Relaxed surfaces of Hf2NbAl (Fm-3m)

Miller indices refer to the conventional cell with roughly a = 6.7 Å. A slab's termination, or an adsorbate's site, needn't be the most stable one. Unless it was free, the lattice is the bulk crystal's, which may come from another functional.

A (110) slab (7 Al, 14 Hf and 7 Nb atoms), relaxed in r2SCAN:
28
Lattice="4.7838 0 0 0 6.7653 0 0 0 29.3514" pbc="T T F"
Nb 0 0 7.489
Hf 2.392 1.641 7.615
Al 0 3.383 7.594
Hf 2.392 5.124 7.615
Nb 2.392 3.383 9.813
Hf 0 1.631 9.859
Hf 0 5.135 9.859
Al 2.392 0 10.002
Al 0 3.383 12.231
Nb 0 0 12.279
Hf 2.392 1.702 12.297
Hf 2.392 5.063 12.297
Al 2.392 0 14.676
Hf 0 1.712 14.676
Nb 2.392 3.383 14.676
Hf 0 5.054 14.676
Nb 0 0 17.073
Hf 2.392 1.702 17.054
Al 0 3.383 17.121
Hf 2.392 5.063 17.054
Al 2.392 0 19.349
Hf 0 1.631 19.492
Nb 2.392 3.383 19.538
Hf 0 5.135 19.492
Hf 2.392 1.641 21.737
Hf 2.392 5.124 21.737
Al 0 3.383 21.757
Nb 0 0 21.862

A (100) slab (5 Al, 10 Hf and 5 Nb atoms), relaxed in r2SCAN with the first 8 atoms held:
20
Lattice="4.7838 0 0 0 4.7838 0 0 0 30.222" pbc="T T F"
Hf 2.392 0 12.574
Hf 0 2.392 12.574
Nb 0 0 14.265
Al 2.392 2.392 14.265
Hf 2.392 0 15.957
Hf 0 2.392 15.957
Al 0 0 17.648
Nb 2.392 2.392 17.648
Nb 0 0 7.512
Al 2.392 2.392 7.611
Hf 2.392 0 9.181
Hf 0 2.392 9.181
Al 0 0 10.86
Nb 2.392 2.392 10.961
Hf 2.392 0 19.339
Hf 0 2.392 19.339
Al 2.392 2.392 20.996
Nb 0 0 21.15
Hf 2.392 0 22.624
Hf 0 2.392 22.624

A (311) slab (14 Al, 28 Hf and 14 Nb atoms), relaxed in r2SCAN:
56
Lattice="8.2858 0 0 2.7619 9.1603 0 0 0 29.2788" pbc="T T F"
Hf 5.755 0.805 8.096
Nb 2.993 9.028 8.071
Hf 6.77 5.344 8.212
Al 2.72 1.498 8.612
Al 4.066 6.461 8.66
Hf 8.272 2.536 8.995
Hf 9.41 7.081 8.991
Nb 6.525 7.958 9.045
Nb 5.556 3.349 9.59
Hf 2.706 4.162 9.857
Hf 4.34 8.739 10.462
Al 7.137 0.386 10.571
Al 8.301 4.892 10.652
Hf 4.279 1.128 10.995
Hf 5.559 5.852 11.039
Nb 2.627 6.666 11.382
Nb 1.419 2.159 11.537
Hf 8.25 7.497 11.989
Hf 6.892 2.877 12.119
Al 4.092 3.685 12.441
Al 5.652 8.336 12.904
Hf 1.391 4.583 13.124
Hf 2.793 9.147 13.154
Nb 5.53 0.748 13.597
Nb 6.905 5.465 13.612
Hf 4.072 6.227 13.977
Hf 2.799 1.703 14.188
Al 8.286 2.498 14.639
Al 9.667 7.078 14.639
Hf 5.486 3.294 15.091
Hf 6.976 7.93 15.302
Nb 2.756 4.249 15.682
Nb 4.142 8.692 15.667
Hf 8.255 5.009 16.125
Hf 6.895 0.413 16.155
Al 5.396 5.821 16.374
Al 4.194 1.312 16.838
Hf 1.394 2.119 17.16
Hf 2.798 6.66 17.29
Nb 6.866 2.837 17.741
Nb 8.421 7.491 17.896
Hf 5.489 8.305 18.24
Hf 4.007 3.869 18.284
Al 8.271 0.105 18.626
Al 9.434 4.61 18.708
Hf 6.708 5.418 18.817
Hf 5.579 0.834 19.421
Nb 2.73 1.648 19.689
Nb 4.523 6.199 20.234
Hf 8.3 2.46 20.284
Hf 9.923 7.076 20.288
Al 6.982 7.696 20.619
Al 5.566 3.499 20.667
Hf 4.278 8.813 21.067
Hf 2.531 4.191 21.183
Nb 8.055 5.129 21.208

A (310) slab (10 Al, 20 Hf and 10 Nb atoms), relaxed in r2SCAN:
40
Lattice="6.7653 0 0 0 10.6969 0 0 0 24.6272" pbc="T T F"
Hf 1.599 2.154 7.699
Hf 5.167 2.154 7.699
Al 0 7.539 7.716
Nb 3.383 7.676 7.76
Nb 0 10.553 8.275
Hf 1.735 5.383 8.511
Hf 5.03 5.383 8.511
Al 3.383 10.685 8.491
Nb 3.383 3.119 9.562
Hf 1.675 8.667 9.721
Hf 5.09 8.667 9.721
Al 0 3.384 9.763
Hf 1.601 1.03 10.609
Hf 5.164 1.03 10.609
Nb 0 6.369 10.634
Al 3.383 6.525 10.596
Hf 1.726 4.36 11.787
Hf 5.039 4.36 11.787
Nb 3.383 9.661 11.859
Al 0 9.646 11.981
Al 3.383 2.121 12.646
Nb 0 2.106 12.768
Hf 1.656 7.406 12.841
Hf 5.109 7.406 12.841
Hf 1.781 0.04 14.019
Hf 4.984 0.04 14.019
Al 0 5.242 14.032
Nb 3.383 5.398 13.993
Hf 1.707 3.099 14.906
Hf 5.058 3.099 14.906
Al 3.383 8.383 14.864
Nb 0 8.647 15.065
Al 0 1.081 16.136
Hf 1.648 6.384 16.117
Hf 5.118 6.384 16.117
Nb 3.383 1.214 16.352
Nb 0 4.091 16.867
Al 3.383 4.228 16.912
Hf 1.784 9.612 16.928
Hf 4.981 9.612 16.928
